Relaxed structures from a DFT study of CH3C(CH2)(O)C(CH)CH2 adsorbed on Ru(10-11)

They can include metastable forms and reference structures, such as a clean host or a free molecule. Learned potentials proposed many of the starting structures, and made any amorphous part.

A slab (C6H8ORu56), relaxed in rev-vdW-DF2 with the first 28 atoms held:
71
Lattice="9.7555 0 0 -4.8777 9.4871 0 0 0 25" pbc="T T F"
Ru 3.493 0 6
Ru 8.371 1.355 6
Ru 3.493 2.711 6
Ru -1.385 4.066 6
Ru 3.493 5.421 6
Ru -1.385 6.777 6
Ru 3.493 8.132 6
Ru 0.866 0 6.343
Ru 5.743 1.355 6.343
Ru 0.866 2.711 6.343
Ru 5.744 4.066 6.343
Ru 0.866 5.421 6.343
Ru 5.744 6.777 6.343
Ru 0.866 8.132 6.343
Ru 7.241 0 8.058
Ru 2.363 1.355 8.058
Ru 7.241 2.711 8.058
Ru 2.363 4.066 8.058
Ru -2.515 5.421 8.058
Ru 2.363 6.777 8.058
Ru -2.515 8.132 8.058
Ru 4.614 0 8.401
Ru -0.264 1.355 8.401
Ru 4.614 2.711 8.401
Ru -0.264 4.066 8.401
Ru 4.614 5.421 8.401
Ru -0.264 6.777 8.401
Ru 4.614 8.132 8.401
Ru 6.104 1.353 10.14
Ru 1.228 2.714 10.139
Ru 6.089 4.072 10.148
Ru 6.11 6.786 10.143
Ru 1.22 0.005 10.167
Ru 1.22 5.438 10.152
Ru 1.237 8.136 10.164
Ru 3.494 6.752 10.438
Ru 8.357 0.012 10.466
Ru 3.494 1.35 10.496
Ru -1.395 2.717 10.476
Ru 3.468 4.061 10.485
Ru -1.421 5.428 10.484
Ru -1.397 8.151 10.506
Ru 0.137 1.339 12.146
Ru 4.981 2.743 12.131
Ru 0.136 4.079 12.127
Ru 5.011 5.422 12.126
Ru 4.961 8.11 12.121
Ru 5.048 0.032 12.193
Ru 0.138 6.773 12.153
Ru 2.361 2.755 12.413
Ru 7.225 4.102 12.415
Ru 2.34 5.423 12.418
Ru -2.517 6.77 12.421
Ru -2.512 9.477 12.469
Ru 7.25 1.477 12.584
Ru 2.333 8.073 12.618
O 3.984 8.223 13.913
C 1.614 9.421 13.954
C 0.404 0.789 14.19
H 1.335 0.202 14.45
C 7.633 0.701 14.487
H 0.642 9.454 14.503
C 7.435 2.092 14.729
C 4.076 9.453 14.69
H 0.505 1.727 14.763
H 8.287 2.705 15.036
H 6.46 2.441 15.078
C 4.226 9.024 16.152
H 5.141 8.424 16.271
H 3.362 8.415 16.456
H 9.165 0.419 16.806

A slab (C6H8ORu56), relaxed in rev-vdW-DF2 with the first 28 atoms held:
71
Lattice="9.7555 0 0 -4.8777 9.4871 0 0 0 25" pbc="T T F"
Ru 3.493 0 6
Ru 8.371 1.355 6
Ru 3.493 2.711 6
Ru -1.385 4.066 6
Ru 3.493 5.421 6
Ru -1.385 6.777 6
Ru 3.493 8.132 6
Ru 0.866 0 6.343
Ru 5.743 1.355 6.343
Ru 0.866 2.711 6.343
Ru 5.744 4.066 6.343
Ru 0.866 5.421 6.343
Ru 5.744 6.777 6.343
Ru 0.866 8.132 6.343
Ru 7.241 0 8.058
Ru 2.363 1.355 8.058
Ru 7.241 2.711 8.058
Ru 2.363 4.066 8.058
Ru -2.515 5.421 8.058
Ru 2.363 6.777 8.058
Ru -2.515 8.132 8.058
Ru 4.614 0 8.401
Ru -0.264 1.355 8.401
Ru 4.614 2.711 8.401
Ru -0.264 4.066 8.401
Ru 4.614 5.421 8.401
Ru -0.264 6.777 8.401
Ru 4.614 8.132 8.401
Ru 1.214 0.014 10.145
Ru 1.228 2.718 10.116
Ru 1.217 5.425 10.144
Ru 1.222 8.134 10.138
Ru 6.125 1.356 10.18
Ru 6.124 4.074 10.185
Ru 6.081 6.783 10.156
Ru 8.347 0.002 10.494
Ru 3.489 1.358 10.476
Ru -1.385 2.714 10.463
Ru 3.487 4.081 10.482
Ru -1.408 5.431 10.486
Ru 3.49 6.78 10.51
Ru -1.407 8.128 10.478
Ru 0.146 1.366 12.131
Ru 4.994 2.699 12.13
Ru 0.158 4.072 12.12
Ru 0.135 6.762 12.142
Ru 4.997 0.018 12.175
Ru 5.016 5.442 12.196
Ru 4.99 8.162 12.152
Ru 2.331 5.434 12.42
Ru -2.506 6.844 12.404
Ru 2.345 8.099 12.418
Ru -2.548 9.483 12.407
Ru 2.319 2.7 12.462
Ru 7.278 4.171 12.516
Ru 7.269 1.289 12.563
C 5.714 0.842 13.917
O 7.561 2.795 14.036
C 5.254 2.228 14.195
C 3.857 2.595 14.228
C 6.122 4.623 14.259
H 5.041 4.952 14.275
H 3.164 1.759 14.456
C 6.318 3.17 14.747
H 3.616 3.533 14.741
H 5.973 0.183 14.766
H 6.674 5.346 14.881
C 6.551 3.02 16.241
H 6.77 1.971 16.489
H 7.404 3.64 16.552
H 5.656 3.338 16.798

A slab (C6H8ORu56), relaxed in rev-vdW-DF2 with the first 28 atoms held:
71
Lattice="9.7555 0 0 -4.8777 9.4871 0 0 0 25" pbc="T T F"
Ru 3.493 0 6
Ru 8.371 1.355 6
Ru 3.493 2.711 6
Ru -1.385 4.066 6
Ru 3.493 5.421 6
Ru -1.385 6.777 6
Ru 3.493 8.132 6
Ru 0.866 0 6.343
Ru 5.743 1.355 6.343
Ru 0.866 2.711 6.343
Ru 5.744 4.066 6.343
Ru 0.866 5.421 6.343
Ru 5.744 6.777 6.343
Ru 0.866 8.132 6.343
Ru 7.241 0 8.058
Ru 2.363 1.355 8.058
Ru 7.241 2.711 8.058
Ru 2.363 4.066 8.058
Ru -2.515 5.421 8.058
Ru 2.363 6.777 8.058
Ru -2.515 8.132 8.058
Ru 4.614 0 8.401
Ru -0.264 1.355 8.401
Ru 4.614 2.711 8.401
Ru -0.264 4.066 8.401
Ru 4.614 5.421 8.401
Ru -0.264 6.777 8.401
Ru 4.614 8.132 8.401
Ru 6.096 1.355 10.146
Ru 1.225 5.436 10.099
Ru 1.225 8.129 10.102
Ru 1.211 2.721 10.152
Ru 6.115 4.073 10.151
Ru 6.102 6.79 10.17
Ru -3.672 9.484 10.168
Ru -1.387 5.401 10.443
Ru -1.412 8.156 10.449
Ru 3.468 1.362 10.486
Ru 8.345 2.714 10.504
Ru 3.493 4.106 10.508
Ru 3.483 6.783 10.531
Ru 3.461 9.48 10.496
Ru 4.991 2.686 12.131
Ru 0.158 4.089 12.128
Ru 0.162 6.773 12.1
Ru 0.153 9.476 12.13
Ru 0.131 1.38 12.152
Ru 5.032 5.382 12.225
Ru 5.058 8.146 12.332
Ru 2.39 0.068 12.425
Ru 7.211 1.375 12.415
Ru 2.338 2.708 12.415
Ru -2.397 6.824 12.42
Ru 7.261 4.035 12.452
Ru 2.339 5.383 12.542
Ru 2.291 8.166 12.492
C -3.544 7.381 13.963
O 3.651 8.096 13.977
C 5.209 6.346 14.25
C 5.583 4.954 14.292
H 6.66 4.76 14.511
C 2.735 5.895 14.555
H 4.917 4.233 14.775
C 3.875 6.874 14.769
H -3.265 8.097 14.754
H 1.805 6.3 14.985
H 2.953 4.939 15.062
C 3.984 7.332 16.226
H 4.797 8.062 16.348
H 3.041 7.806 16.531
H 4.177 6.47 16.881

A slab (C6H8ORu56), relaxed in rev-vdW-DF2 with the first 28 atoms held:
71
Lattice="9.7555 0 0 -4.8777 9.4871 0 0 0 25" pbc="T T F"
Ru 3.493 0 6
Ru 8.371 1.355 6
Ru 3.493 2.711 6
Ru -1.385 4.066 6
Ru 3.493 5.421 6
Ru -1.385 6.777 6
Ru 3.493 8.132 6
Ru 0.866 0 6.343
Ru 5.743 1.355 6.343
Ru 0.866 2.711 6.343
Ru 5.744 4.066 6.343
Ru 0.866 5.421 6.343
Ru 5.744 6.777 6.343
Ru 0.866 8.132 6.343
Ru 7.241 0 8.058
Ru 2.363 1.355 8.058
Ru 7.241 2.711 8.058
Ru 2.363 4.066 8.058
Ru -2.515 5.421 8.058
Ru 2.363 6.777 8.058
Ru -2.515 8.132 8.058
Ru 4.614 0 8.401
Ru -0.264 1.355 8.401
Ru 4.614 2.711 8.401
Ru -0.264 4.066 8.401
Ru 4.614 5.421 8.401
Ru -0.264 6.777 8.401
Ru 4.614 8.132 8.401
Ru 6.106 4.081 10.145
Ru 6.098 6.773 10.127
Ru 1.227 8.137 10.148
Ru -3.667 9.486 10.146
Ru 6.083 1.367 10.154
Ru 1.214 2.719 10.159
Ru 1.246 5.434 10.161
Ru 8.342 -0.001 10.485
Ru 3.467 1.359 10.496
Ru 8.346 2.73 10.489
Ru 3.463 4.064 10.488
Ru -1.365 5.425 10.483
Ru 3.473 6.783 10.473
Ru -1.4 8.123 10.501
Ru 5.003 0.025 12.138
Ru 0.099 1.32 12.125
Ru 5.01 2.733 12.14
Ru 0.156 4.012 12.142
Ru 5.01 5.427 12.112
Ru 5.031 8.113 12.133
Ru 0.142 6.831 12.216
Ru 7.204 1.371 12.416
Ru 2.384 8.202 12.43
Ru -2.553 9.484 12.413
Ru 2.353 2.664 12.461
Ru 7.255 4.03 12.507
Ru 2.442 5.444 12.492
Ru -2.541 6.814 12.496
C -1.708 5.42 13.841
C 0.718 3.44 14.115
C -0.312 5.812 14.151
H 1.711 2.958 14.404
O 2.046 5.398 14.401
C -0.014 7.208 14.354
H -0.048 2.791 14.568
H -0.834 7.897 14.573
C 0.78 4.855 14.737
H -2.376 5.206 14.711
H 0.935 7.442 14.849
C 0.659 4.797 16.263
H -0.33 4.412 16.553
H 1.432 4.129 16.669
H 0.792 5.799 16.694

A slab (C6H8ORu56), relaxed in rev-vdW-DF2 with the first 28 atoms held:
71
Lattice="9.7555 0 0 -4.8777 9.4871 0 0 0 25" pbc="T T F"
Ru 3.493 0 6
Ru 8.371 1.355 6
Ru 3.493 2.711 6
Ru -1.385 4.066 6
Ru 3.493 5.421 6
Ru -1.385 6.777 6
Ru 3.493 8.132 6
Ru 0.866 0 6.343
Ru 5.743 1.355 6.343
Ru 0.866 2.711 6.343
Ru 5.744 4.066 6.343
Ru 0.866 5.421 6.343
Ru 5.744 6.777 6.343
Ru 0.866 8.132 6.343
Ru 7.241 0 8.058
Ru 2.363 1.355 8.058
Ru 7.241 2.711 8.058
Ru 2.363 4.066 8.058
Ru -2.515 5.421 8.058
Ru 2.363 6.777 8.058
Ru -2.515 8.132 8.058
Ru 4.614 0 8.401
Ru -0.264 1.355 8.401
Ru 4.614 2.711 8.401
Ru -0.264 4.066 8.401
Ru 4.614 5.421 8.401
Ru -0.264 6.777 8.401
Ru 4.614 8.132 8.401
Ru 6.098 1.365 10.144
Ru 1.226 8.144 10.143
Ru 1.244 0.012 10.152
Ru 1.235 2.717 10.163
Ru 6.106 4.074 10.155
Ru 1.22 5.426 10.156
Ru 6.118 6.782 10.172
Ru 8.394 0.017 10.482
Ru 3.471 1.367 10.483
Ru -1.376 2.713 10.491
Ru 3.482 4.077 10.465
Ru -1.403 5.436 10.494
Ru 3.49 6.786 10.475
Ru -1.399 8.129 10.465
Ru 5.033 0.004 12.125
Ru 5.022 2.729 12.14
Ru 0.141 4.093 12.144
Ru 5.014 5.412 12.135
Ru 0.144 6.779 12.14
Ru 4.953 8.099 12.145
Ru 0.079 1.375 12.198
Ru 7.207 1.371 12.407
Ru 7.228 4.078 12.426
Ru 2.35 5.431 12.417
Ru 2.333 8.14 12.403
Ru 2.419 0.002 12.504
Ru 2.383 2.751 12.515
Ru -2.503 6.782 12.497
C 2.463 1.436 14.079
O -2.391 8.167 14.107
C 1.233 0.706 14.343
C -0.038 1.409 14.341
C 4.97 7.936 14.28
H 5.057 6.882 14.595
H 8.851 0.873 14.746
H 3.332 1.336 14.742
H 0.012 2.453 14.669
H 4.023 8.32 14.7
C -3.577 8.707 14.797
C -3.348 8.566 16.298
H -3.232 7.503 16.556
H -2.438 9.104 16.602
H -4.205 8.975 16.852
